Relaxed structures from a DFT study of these cases:
- a Ga vacancy with added H near the interface of amorphous HfO2 on amorphous InGa3Zn2O8
- a Ga vacancy near the interface of amorphous HfO2 on amorphous InGa3Zn2O8

They can include metastable forms and reference structures, such as a clean host or a free molecule. Learned potentials proposed many of the starting structures, and made any amorphous part.

A periodic cell (Ga29HHf40In10O160Zn20, charge -1, net moment 1 μB), relaxed in HSE06:
260
Lattice="11 0 0 0 11 0 0 0 25.96" pbc="T T T"
O 6.287 8.402 0.008
Ga 0.842 4.849 0.167
O 0.612 1.326 0.371
Ga 1.79 9.346 0.541
O 4.405 5.843 0.62
O 4.317 0.011 0.654
O 0.524 8.031 0.798
O 10.253 5.835 0.936
O 3.448 8.498 0.871
Zn 4.801 1.92 1.017
In 9.726 2.417 1.083
O 7.697 9.974 1.308
Zn 7.281 0.829 1.726
O 1.809 5.476 1.652
O 7.115 5.764 1.779
Zn 7.037 7.928 1.783
In 9.756 9.806 1.822
O 1.001 10.346 1.925
Ga 1.386 1.268 2.126
Ga 4.487 9.762 2.07
O 3.142 2.008 2.161
O 6.3 2.49 2.212
Ga 0.517 6.746 2.251
O 8.975 7.766 2.3
O 0.574 2.995 2.377
In 3.488 6.73 2.365
O 9.337 0.863 2.497
Ga 8.89 5.609 2.514
O 8.934 3.715 2.556
Zn 2.584 3.817 2.666
Zn 5.958 4.391 2.683
O 5.202 8.05 2.84
O 5.736 10.988 3.016
O 1.743 7.823 3.095
O 4.186 4.888 3.343
O 3.305 10.15 3.43
O 10.588 5.783 3.529
Zn 4.031 0.976 3.676
Zn 7.803 2.686 3.745
Ga 1.501 9.615 3.701
Ga 0.103 4.036 3.861
O 10.275 9.606 3.935
O 1.166 0.73 4.064
O 8.191 6.048 4.273
In 10.098 0.719 4.534
O 1.845 4.233 4.525
In 9.016 7.949 4.47
Ga 6.712 10.635 4.502
Ga 5.41 7.858 4.695
O 7.071 8.87 4.66
O 6.511 3.721 4.774
O 8.006 0.97 4.941
O 3.47 6.89 4.857
O 10.175 2.928 5.008
Ga 3.375 5.055 5.115
O 3.691 1.929 5.248
Ga 7.235 5.205 5.548
O 1.58 9.261 5.548
O 5.931 6.461 5.728
O 5.896 0.202 6.036
In 1.913 1.212 6.003
Zn 5.084 2.942 6.049
Ga 2.744 8.005 6.108
O 4.549 8.689 6.292
O 9.672 7.884 6.413
O 10.808 0.255 6.54
O 4.05 4.533 6.743
Zn 0.011 9.236 6.707
Ga 7.469 1.098 6.83
Ga 10.413 3.365 6.795
Ga 4.736 10.341 7.131
O 8.024 5.097 7.211
O 10.613 5.121 7.171
O 1.015 2.573 7.293
O 6.318 2.402 7.431
Zn 5.649 7.264 7.411
O 3.022 10.974 7.369
O 9.073 2.232 7.514
Ga 9.205 6.529 7.593
O 2.018 7.435 7.681
O 8.314 10.678 7.759
Ga 9.915 0.577 8.195
O 7.406 7.536 8.283
Zn 0.818 5.905 8.392
O 5.775 10.181 8.613
In 7.709 3.624 8.744
Ga 4.199 4.708 8.655
O 0.371 9.783 8.662
Ga 7.489 9.331 8.826
O 4.539 6.697 8.871
Ga 2.168 10.319 8.88
Zn 1.771 2.62 8.983
Zn 5.386 1.754 9.119
O 3.742 2.931 9.09
O 10.238 6.924 9.089
O 5.974 4.657 9.334
Ga 2.851 7.403 9.388
O 2.395 5.469 9.537
O 3.433 9.181 9.563
O 7.172 1.936 9.815
O 1.91 0.752 9.937
Ga 10.713 8.518 9.941
O 9.891 0.956 10.024
O 9.498 3.603 10.018
In 6.422 6.572 10.114
O 8.959 9.208 10.125
O 6.508 8.765 10.508
Ga 4.919 9.898 10.533
O 4.751 0.717 10.593
O 1.374 7.812 10.589
O 1.374 3.091 10.805
H 9.024 5.875 10.799
Ga 8.293 1.26 10.989
O 8.122 5.56 10.952
Zn 0.448 0.338 11.081
In 3.288 2.015 11.191
Ga 1.931 4.885 11.311
Ga 7.948 9.177 11.673
O 3.569 4.043 11.751
O 0.14 5.183 11.763
O 5.288 6.579 11.848
O 0.053 9.551 11.842
In 10.547 3.135 11.98
O 7.689 10.933 12.193
O 4.677 9.417 12.302
O 8.456 2.322 12.491
Zn 7.973 4.319 12.477
Ga 4.832 5.006 12.548
Ga 1.161 8.052 12.465
O 0.099 1.246 12.795
O 2.178 6.366 12.825
O 2.967 0.983 12.948
Zn 5.787 8.035 13.088
O 7.756 8.069 13.057
O 6.258 4.08 13.2
Zn 10.386 10.423 13.43
O 10.694 7.426 13.466
Zn 3.569 10.212 13.553
O 1.132 3.56 13.651
O 9.483 4.45 13.735
Hf 0.293 5.5 13.809
O 2.181 8.688 13.989
Hf 7.46 0.974 14.088
Hf 1.656 1.762 14.209
O 4.264 5.286 14.36
Zn 9.027 7.572 14.456
Hf 3.202 6.986 14.658
O 8.912 10.765 14.684
O 5.796 2.05 14.849
O 5.006 7.971 14.877
O 0.496 10.742 15.014
Hf 5.553 4.016 15.181
O 6.165 10.648 15.248
O 8.603 2.224 15.318
O 1.68 5.785 15.342
O 3.241 10.689 15.442
O 3.19 2.528 15.526
O 10.076 5.978 15.634
O 7.188 5.074 15.705
Hf 9.055 4.212 15.82
O 0.625 1.962 15.964
O 8.027 8.038 16.027
Hf 9.969 0.852 16.122
Hf 1.606 9.478 16.136
Hf 4.643 0.937 16.165
Hf 6.186 8.88 16.376
O 2.8 7.778 16.564
O 0.032 8.132 16.715
O 10.945 4.075 16.979
Hf 0.65 6.192 17.032
Hf 1.901 2.993 17.184
O 5.338 4.008 17.185
O 10.058 10.394 17.508
O 5.522 7.214 17.552
O 5.992 1.226 17.655
O 8.438 4.277 17.738
Hf 9.136 8.496 17.72
O 4.904 9.77 17.799
O 3.517 1.847 17.91
O 9.549 1.828 17.901
Hf 6.804 5.591 17.875
O 7.456 9.647 17.936
O 2.119 10.188 17.86
O 2.157 4.863 17.985
Hf 3.715 8.093 18.419
O 8.242 6.847 18.637
O 1.085 1.884 18.674
Hf 5.278 2.813 18.879
Hf 10.098 3.643 18.884
O 10.757 5.763 18.875
O 1.692 7.543 18.97
Hf 6.421 10.941 19.234
Hf 10.068 0.423 19.276
Hf 2.665 0.523 19.341
O 6.136 4.71 19.536
O 10.136 8.436 19.528
O 3.864 6.441 19.651
O 6.928 2.072 19.845
Hf 1.788 5.653 19.892
O 4.632 0.939 20.002
O 3.288 9.433 20.057
O 8.362 10.8 20.12
O 0.781 10.78 20.161
O 0.722 3.955 20.343
O 8.885 4.521 20.257
Hf 9.462 6.503 20.424
O 9.88 2.085 20.466
O 4.163 3.453 20.465
Hf 0.962 8.773 20.488
O 6.143 9.754 20.943
O 2.36 1.609 21.167
Hf 4.719 5.34 21.227
O 0.405 6.807 21.232
Hf 7.585 3.315 21.281
O 8.055 7.684 21.307
Hf 0.565 2.336 21.528
O 2.645 5.617 21.722
Hf 8.11 9.62 21.811
Hf 4.361 9.073 21.863
O 10.265 9.489 21.917
Hf 4.192 2.037 22.044
O 6.619 4.929 22.034
O 5.283 7.207 22.023
O 2.268 8.456 22.119
O 6.205 2.181 22.515
O 9.137 5.733 22.461
O 4.221 10.989 22.526
O 8.66 2.861 22.939
O 4.215 4.005 22.929
Hf 7.249 6.68 22.963
O 0.443 3.487 23.141
Hf 1.609 6.78 23.057
O 0.418 0.947 23.224
O 7.234 8.701 23.504
O 8.676 10.755 23.486
Hf 10.66 10.16 23.732
Hf 9.616 4.406 23.897
O 0.295 8.203 23.948
O 3.148 1.722 24.027
O 4.262 8.963 23.988
O 3.1 6.397 24.33
Hf 7.084 2.217 24.408
O 0.3 5.8 24.508
O 5.804 5.978 24.466
Hf 3.915 10.878 24.568
O 6.072 0.322 24.667
Hf 1.245 2.188 24.663
Hf 4.122 4.522 24.83
O 8.471 6.495 24.751
O 1.911 10.296 24.952
O 8.018 3.911 25.099
Hf 7.498 9.98 25.154
Hf 4.635 7.48 25.316
O 5.408 3.026 25.416
Hf 10.166 7.356 25.391
O 10.654 3.494 25.528
O 2.307 3.832 25.458
O 9.599 9.41 25.506
O 8.214 1.269 25.863
Zn 7.12 5.421 25.871

A periodic cell (Ga29HHf40In10O160Zn20, charge -2), relaxed in HSE06:
260
Lattice="11 0 0 0 11 0 0 0 25.96" pbc="T T T"
O 6.33 8.451 0.075
O 1.223 1.31 0.255
Ga 1.853 9.277 0.472
Ga 0.825 4.403 0.649
O 4.481 5.835 0.574
O 4.315 10.993 0.635
O 0.613 7.929 0.761
O 3.516 8.464 0.843
In 9.285 2.51 0.93
Zn 4.671 1.936 1
O 10.373 5.683 0.96
O 7.789 10.056 1.422
In 9.873 9.847 1.722
O 1.966 5.443 1.756
O 7.146 5.757 1.796
Zn 7.093 7.934 1.826
Zn 7.074 0.793 1.899
O 1.116 10.248 1.875
O 10.163 0.974 2.15
Ga 1.184 1.292 2.079
O 6.208 2.49 2.077
Ga 4.48 9.738 2.064
Ga 0.63 6.7 2.225
O 9.053 7.687 2.218
O 3.137 1.975 2.309
O 0.702 3.24 2.26
In 3.607 6.7 2.324
O 8.895 3.728 2.546
Ga 8.935 5.623 2.504
Zn 6.093 4.307 2.73
Zn 2.769 3.795 2.773
O 5.243 8.033 2.838
O 1.848 7.735 3.104
O 5.671 10.92 3.095
O 4.322 4.927 3.418
O 10.657 5.806 3.542
O 3.318 10.053 3.469
Ga 1.536 9.501 3.614
Zn 3.974 0.898 3.695
O 10.346 9.579 3.828
Ga 0.253 4.099 3.901
O 1.21 0.825 4.044
O 8.152 0.897 4.037
Zn 8.145 2.846 4.081
O 8.25 6.009 4.287
In 10.16 0.662 4.413
In 9.108 7.911 4.395
O 7.187 8.837 4.511
Ga 6.892 10.629 4.452
O 1.985 4.192 4.609
Ga 5.476 7.915 4.695
O 6.594 3.736 4.804
O 10.182 2.948 4.946
O 3.574 6.968 4.978
Ga 3.496 5.142 5.154
O 1.556 9.273 5.481
O 3.998 1.326 5.602
Ga 7.256 5.263 5.607
O 6.046 6.595 5.827
In 1.849 0.987 5.998
O 6.389 0.12 6.097
Zn 5.264 2.833 6.075
Ga 2.885 8.219 6.133
O 4.677 8.934 6.215
O 9.754 7.854 6.34
O 10.69 0.234 6.524
O 4.204 4.431 6.691
Zn 0.025 9.247 6.705
Ga 4.629 10.797 6.748
Ga 10.568 3.324 6.765
O 10.832 5.106 6.931
O 1.207 2.544 7.161
O 8.171 5.035 7.194
O 2.826 10.735 7.312
Zn 5.865 7.615 7.434
O 6.469 2.434 7.492
Ga 9.372 6.436 7.471
O 2.193 7.579 7.705
Ga 7.026 0.66 7.814
O 9.385 2.356 7.778
Zn 1.105 5.918 8.067
O 8.431 10.445 8.147
Ga 9.935 0.614 8.283
O 7.614 7.49 8.355
O 5.391 10.964 8.431
Ga 4.37 4.709 8.586
O 4.691 6.732 8.728
O 0.43 9.731 8.666
In 7.814 3.515 8.772
Zn 1.958 2.452 8.861
O 10.508 6.785 8.875
Ga 2.246 10.223 8.956
O 3.82 2.976 9.109
Zn 5.328 1.813 9.35
Ga 7.965 9.056 9.294
O 6.086 4.635 9.407
O 2.565 5.508 9.402
Ga 3.055 7.431 9.411
O 7.315 1.51 9.62
O 3.59 9.21 9.677
Ga 10.968 8.291 9.776
O 2.022 0.707 9.965
O 9.932 0.853 10.139
In 6.37 6.624 10.115
O 6.429 8.911 10.269
O 9.321 8.701 10.532
O 1.38 3.07 10.598
O 8.9 3.841 10.553
O 1.541 7.853 10.622
H 8.752 5.47 10.71
Ga 4.984 10.031 10.695
O 4.884 0.86 10.988
Ga 8.251 1.006 11.107
Ga 1.964 4.824 11.065
O 8.198 6.189 11.121
Zn 0.543 0.332 11.175
In 3.24 2.024 11.353
O 0.283 5.244 11.588
In 10.546 3.226 11.693
O 3.538 4.095 11.73
O 5.097 6.752 11.758
Ga 8.987 7.622 12.036
O 0.306 9.719 12.169
Zn 7.932 4.027 12.319
O 8.004 10.651 12.345
O 4.716 9.539 12.446
O 7.755 2.097 12.523
Ga 4.718 5.181 12.537
Ga 1.196 8.131 12.526
O 10.754 1.385 12.706
O 2.612 0.888 12.951
O 6.246 4.35 13.044
O 2.187 6.503 12.951
O 10.518 7.309 13.017
Zn 5.853 8.144 13.083
Zn 9.826 10.453 13.143
O 7.732 7.771 13.319
O 1.185 3.608 13.413
O 9.528 4.315 13.562
Zn 3.459 10.224 13.642
Hf 0.352 5.451 13.686
Hf 7.26 0.835 14.069
Hf 1.272 1.776 14.149
O 2.058 8.696 14.191
O 4.278 5.269 14.408
O 5.506 2.079 14.698
Zn 8.407 6.769 14.803
Hf 3.179 6.974 14.761
O 8.783 10.697 14.807
O 4.97 7.975 14.894
Hf 5.761 4.062 15.017
O 0.496 0.037 15.231
O 8.231 2.174 15.327
O 1.64 5.683 15.337
O 5.983 10.654 15.316
O 10.857 2.451 15.544
O 7.384 5.131 15.498
O 10.11 5.878 15.474
O 2.719 2.314 15.558
O 3.263 10.568 15.56
Hf 9.271 3.963 15.741
Hf 9.759 0.849 16.111
Hf 4.498 1.022 16.13
Hf 1.488 9.534 16.149
O 7.8 7.83 16.285
Hf 6.068 8.9 16.469
O 2.62 7.698 16.636
O 10.91 8.12 16.684
O 5.453 4.009 17.016
Hf 0.665 6.245 17.024
O 10.973 4.16 17.102
Hf 1.768 3.052 17.185
O 5.376 7.197 17.542
O 10.07 10.401 17.528
O 5.864 1.226 17.628
O 8.459 4.339 17.585
Hf 6.827 5.683 17.778
Hf 9.085 8.528 17.757
O 9.4 1.859 17.904
O 3.454 1.99 17.935
O 7.448 9.762 17.893
O 2.145 10.106 17.9
O 2.185 4.89 18.003
O 4.903 9.714 18.004
O 0.957 1.744 18.457
Hf 3.6 8.116 18.455
O 8.191 6.881 18.716
Hf 5.262 2.898 18.789
Hf 9.973 3.679 18.879
O 10.705 5.811 18.879
O 1.594 7.557 19.001
Hf 6.357 10.969 19.247
Hf 10.014 0.446 19.256
Hf 2.625 0.523 19.316
O 6.038 4.834 19.386
O 10.078 8.471 19.55
O 3.771 6.521 19.722
O 6.873 2.13 19.806
Hf 1.713 5.659 19.902
O 4.58 0.945 19.992
O 3.179 9.466 20.11
O 0.674 3.898 20.231
O 8.766 4.549 20.204
O 0.728 10.83 20.172
O 8.323 10.821 20.153
O 4.194 3.476 20.431
Hf 9.42 6.514 20.429
O 9.79 2.118 20.472
Hf 0.919 8.801 20.539
O 6.119 9.772 20.983
O 2.311 1.681 21.081
Hf 4.681 5.356 21.2
Hf 7.572 3.29 21.308
O 0.355 6.804 21.252
O 8.044 7.702 21.337
Hf 0.494 2.326 21.509
O 2.574 5.553 21.723
Hf 8.091 9.63 21.845
Hf 4.317 9.055 21.859
O 10.273 9.482 21.931
Hf 4.165 2.034 21.976
O 6.581 4.913 21.968
O 5.283 7.199 22.041
O 2.235 8.415 22.143
O 9.066 5.657 22.436
O 6.167 2.148 22.485
O 4.129 10.974 22.484
O 4.198 4.022 22.901
O 8.556 2.881 23.021
Hf 7.254 6.652 22.955
O 0.354 3.514 23.065
Hf 1.566 6.718 23.078
O 0.428 0.933 23.202
O 8.704 10.735 23.517
O 7.303 8.656 23.573
Hf 10.7 10.124 23.746
O 3.187 1.745 23.94
Hf 9.619 4.421 23.961
O 0.265 8.16 23.951
O 4.331 8.977 23.973
O 3.138 6.434 24.307
Hf 6.977 2.179 24.398
O 0.209 5.755 24.4
O 5.859 5.959 24.455
Hf 3.886 10.879 24.533
O 6.046 0.281 24.589
Hf 1.312 2.232 24.578
Hf 4.072 4.553 24.802
O 8.515 6.328 24.775
O 1.923 10.134 24.833
Hf 7.53 10.013 25.203
O 8.082 3.753 25.332
Hf 4.716 7.491 25.279
O 5.35 3.023 25.356
Hf 10.22 7.242 25.402
O 10.659 3.313 25.546
O 2.284 3.883 25.472
O 9.632 9.372 25.534
O 8.081 1.134 25.836
Zn 7.092 5.34 25.901

A periodic cell (Ga29HHf40In10O160Zn20, charge -2), relaxed in HSE06:
260
Lattice="11 0 0 0 11 0 0 0 25.96" pbc="T T T"
O 6.374 8.448 0.083
O 1.218 1.293 0.238
Ga 1.89 9.278 0.483
Ga 0.866 4.403 0.641
O 4.509 5.833 0.579
O 4.339 10.988 0.631
O 0.66 7.921 0.759
O 3.553 8.466 0.848
In 9.333 2.517 0.941
O 10.415 5.684 0.949
Zn 4.7 1.928 1.001
O 7.825 10.058 1.43
In 9.903 9.833 1.743
O 1.999 5.434 1.758
O 7.177 5.765 1.81
Zn 7.113 0.804 1.907
Zn 7.129 7.947 1.853
O 1.143 10.243 1.886
Ga 1.202 1.281 2.071
O 6.231 2.495 2.071
Ga 4.508 9.739 2.072
O 10.187 0.968 2.161
O 0.72 3.231 2.242
Ga 0.663 6.695 2.225
O 9.091 7.689 2.245
O 3.149 1.964 2.294
In 3.64 6.695 2.337
Ga 8.963 5.637 2.525
O 8.931 3.737 2.556
Zn 6.122 4.31 2.745
Zn 2.796 3.784 2.77
O 5.267 8.036 2.853
O 1.882 7.735 3.095
O 5.694 10.927 3.085
O 4.336 4.917 3.422
O 10.692 5.802 3.539
O 3.344 10.054 3.478
Ga 1.566 9.494 3.632
Zn 3.988 0.9 3.693
O 10.364 9.581 3.849
Ga 0.269 4.087 3.881
O 1.227 0.831 4.053
O 8.168 0.911 4.05
Zn 8.177 2.864 4.105
O 8.292 6.021 4.31
In 10.177 0.662 4.427
In 9.142 7.917 4.447
Ga 6.91 10.633 4.45
O 7.213 8.841 4.505
O 1.997 4.168 4.606
Ga 5.492 7.93 4.717
O 6.616 3.775 4.784
O 10.198 2.973 4.957
O 3.589 6.959 4.977
Ga 3.494 5.138 5.155
O 1.554 9.22 5.484
O 3.993 1.357 5.59
Ga 7.281 5.283 5.623
O 6.074 6.618 5.848
In 1.855 1.075 6.003
O 6.361 0.092 6.085
Zn 5.256 2.868 6.055
Ga 2.889 8.191 6.148
O 4.668 8.929 6.229
O 9.773 7.868 6.407
O 10.699 0.255 6.532
O 4.202 4.457 6.702
Zn 0.048 9.271 6.727
Ga 4.6 10.802 6.73
Ga 10.562 3.385 6.778
O 10.819 5.154 7.028
O 1.202 2.605 7.178
O 8.172 5.075 7.225
O 2.791 10.754 7.285
O 6.514 2.459 7.391
Zn 5.89 7.61 7.472
Ga 9.333 6.502 7.593
O 2.208 7.564 7.729
Ga 6.984 0.688 7.789
O 9.371 2.395 7.751
O 8.395 10.479 8.149
Zn 1.107 5.945 8.152
Ga 9.902 0.657 8.262
O 5.337 0.011 8.412
O 7.645 7.529 8.382
Ga 4.379 4.738 8.606
In 7.784 3.535 8.736
O 0.432 9.73 8.683
O 4.709 6.746 8.767
Zn 1.961 2.54 8.875
Ga 2.237 10.273 8.947
O 10.495 6.773 9.03
O 3.827 3.009 9.1
Ga 7.917 9.121 9.335
Zn 5.279 1.812 9.376
O 6.085 4.631 9.414
Ga 3.063 7.456 9.439
O 2.574 5.56 9.517
O 7.225 1.541 9.564
O 3.55 9.246 9.708
Ga 10.919 8.376 9.848
O 1.996 0.764 9.951
O 9.947 0.873 10.098
In 6.384 6.604 10.181
O 6.36 8.909 10.26
O 1.448 3.192 10.615
O 8.836 3.398 10.592
O 1.509 7.856 10.636
O 9.235 8.683 10.574
H 10.672 5.747 10.688
Ga 4.96 10.046 10.729
O 4.831 0.868 11.027
Ga 8.235 1.317 11.069
Zn 0.538 0.305 11.161
O 8.092 6.062 11.193
Ga 2.037 4.948 11.258
In 3.197 2.046 11.385
O 0.112 5.243 11.395
In 10.59 3.106 11.572
O 3.586 4.062 11.815
O 5.033 6.734 11.818
Ga 8.838 7.5 12.011
O 0.213 9.676 12.098
Zn 7.927 4.251 12.201
O 7.889 10.824 12.179
Ga 1.126 8.103 12.49
O 4.673 9.561 12.483
O 7.614 2.242 12.58
Ga 4.766 5.147 12.623
O 10.674 1.327 12.656
O 2.081 6.324 12.796
O 2.449 0.932 12.945
Zn 9.65 10.457 12.937
O 10.454 7.256 12.951
Zn 5.803 8.141 13.095
O 0.964 3.655 13.239
O 6.275 4.359 13.182
O 7.698 7.847 13.382
O 9.349 4.49 13.63
Zn 3.343 10.291 13.568
Hf 0.163 5.464 13.728
Hf 7.133 0.898 13.957
O 2.018 8.61 14.095
Hf 1.112 1.821 14.191
O 4.219 5.182 14.484
Hf 3.131 6.912 14.708
O 8.679 10.769 14.659
O 5.311 1.944 14.785
Zn 8.305 6.696 14.792
O 4.93 7.88 14.903
Hf 5.705 3.924 15.083
O 0.403 0.087 15.295
O 10.465 2.442 15.258
O 1.534 5.728 15.252
O 6.009 10.52 15.285
O 7.932 2.22 15.376
O 3.109 10.627 15.47
O 2.341 2.562 15.585
O 7.264 5.142 15.612
O 10.051 5.859 15.56
Hf 9.133 3.941 15.726
Hf 9.584 0.838 16.044
Hf 1.439 9.54 16.124
Hf 4.641 0.664 16.272
O 7.831 7.775 16.317
Hf 6.071 8.785 16.427
O 2.59 7.675 16.572
O 10.895 8.116 16.71
Hf 0.639 6.226 17.005
O 0.037 4.024 17.06
O 5.427 3.993 17.09
Hf 1.883 3.092 17.374
O 9.929 10.39 17.499
O 8.466 4.331 17.627
O 5.374 7.214 17.61
O 4.716 9.805 17.616
O 6.024 1.182 17.692
Hf 6.83 5.655 17.789
Hf 9.056 8.499 17.802
O 3.533 1.867 17.902
O 9.433 1.865 17.867
O 2.083 10.05 17.89
O 2.228 5.01 17.964
O 7.343 9.648 17.996
Hf 3.575 8.125 18.396
O 0.997 1.649 18.506
Hf 5.33 2.846 18.814
Hf 10.007 3.657 18.846
O 8.186 6.84 18.759
O 10.723 5.78 18.853
O 1.614 7.577 19.013
Hf 10.158 0.466 19.185
Hf 6.538 0.032 19.348
Hf 2.704 0.448 19.323
O 6.088 4.787 19.432
O 10.09 8.43 19.57
O 3.787 6.518 19.713
O 6.97 2.128 19.851
Hf 1.756 5.685 19.899
O 4.682 0.935 19.997
O 3.357 9.466 20.039
O 0.802 3.856 20.131
O 8.841 4.516 20.225
O 0.804 10.768 20.186
O 8.463 10.829 20.165
O 9.887 2.104 20.44
O 4.212 3.453 20.415
Hf 9.438 6.48 20.435
Hf 0.899 8.77 20.558
O 6.221 9.791 21.014
O 2.383 1.625 21.057
Hf 4.713 5.347 21.179
Hf 7.618 3.324 21.345
O 0.38 6.762 21.257
O 8.104 7.694 21.363
Hf 0.577 2.325 21.475
O 2.614 5.539 21.719
Hf 4.392 9.043 21.843
Hf 8.185 9.625 21.867
Hf 4.215 2.023 21.983
O 6.602 4.918 21.994
O 5.335 7.194 22.023
O 10.338 9.449 21.964
O 2.299 8.399 22.085
O 9.08 5.627 22.44
O 6.208 2.147 22.497
O 4.185 10.959 22.478
O 4.232 4.011 22.895
O 8.599 2.87 23.038
O 0.396 3.506 23.033
Hf 7.291 6.654 22.971
Hf 1.624 6.713 23.076
O 0.491 0.926 23.178
O 8.778 10.732 23.536
O 7.361 8.66 23.584
Hf 10.777 10.126 23.773
O 3.226 1.728 23.935
Hf 9.661 4.413 23.966
O 0.345 8.158 23.96
O 4.375 8.96 23.965
O 3.185 6.43 24.304
Hf 7.017 2.176 24.414
O 0.254 5.749 24.379
O 5.9 5.962 24.468
Hf 3.934 10.863 24.528
O 6.093 0.272 24.596
Hf 1.348 2.228 24.567
Hf 4.117 4.551 24.799
O 8.563 6.328 24.777
O 1.963 10.129 24.836
Hf 7.583 10.011 25.215
O 8.121 3.755 25.342
Hf 4.757 7.492 25.298
O 5.385 3.018 25.354
Hf 10.276 7.237 25.396
O 10.7 3.314 25.534
O 2.325 3.874 25.465
O 9.687 9.363 25.545
O 8.124 1.136 25.848
Zn 7.142 5.347 25.915
